Crystal record: InGeSb (P213)

This crystal was built from AuSnSb (P213; itself a constructed crystal) by replacing Sn by Ge, then replacing Au by In.

How was it computed?
Structure relaxed by r2SCAN in our DFT code. Relaxed separately: the hybrid HSE06 (our DFT code) and PBEsol (our DFT code).

Computing times, on virtual CPUs of a shared AMD EPYC server
Method | k-points | One run
r2SCAN (our DFT code) | 5×5×5 | 62 s on 1 CPU
PBEsol (our DFT code) | 5×5×5 | 31 s on 1 CPU
TPSS (VASP) | 5×5×5 | not given
HSE06 (our DFT code) | 5×5×5 | 60 s on 8 CPUs
HISS (our DFT code) | 5×5×5 | 98 s on 8 CPUs
One run is the wall time to compute the 12-atom cell from scratch, at fixed geometry with those k-points, plus any analysis of its bands, orbitals and charges, which differs between methods.

A machine-learned potential finds that this structure, once disturbed, distorts and gains at least 73 meV per atom. HSE06 tends to make a metal's bands too wide and its moments too large, so a GGA is often nearer to measurement. The density of states is a broadened average over interpolated bands, and can be 20% or more from the value at the Fermi level itself.

Where are the atoms?
data_InGeSb
_symmetry_space_group_name_H-M 'P213'
_symmetry_Int_Tables_number 198
_cell_length_a 6.88
_cell_length_b 6.88
_cell_length_c 6.88
_cell_angle_alpha 90
_cell_angle_beta 90
_cell_angle_gamma 90
loop_
_atom_site_label
_atom_site_fract_x
_atom_site_fract_y
_atom_site_fract_z
Ge1 0.4028 0.4028 0.4028
Sb1 0.1257 0.8743 0.3743
In1 0.0189 0.4811 0.5189

What does the calculation predict?
Formation energy (eV/atom): r2SCAN gives 0.207, HSE06 gives 0.246, PBEsol gives 0.200
Volume per atom (Å³): r2SCAN gives 27.13, HSE06 gives 26.99, PBEsol gives 26.34
Density of states within 0.4 eV of E_F (states/eV per atom): r2SCAN gives 0.57, HSE06 gives 0.52, PBEsol gives 0.54
Highest phonon at Γ (cm⁻¹): r2SCAN gives 184, HSE06 gives 185, PBEsol gives 171

It has no band gap in r2SCAN, and the states at the Fermi level are mainly Ge p and Sb p. It has none in HSE06 or HISS either.

What is known of its stability?
At 0 K, r2SCAN finds no imaginary vibration at the zone centre, though PBEsol finds it unstable, with imaginary vibration at the zone centre (down to 30i cm⁻¹). In r2SCAN it is unstable against its elements.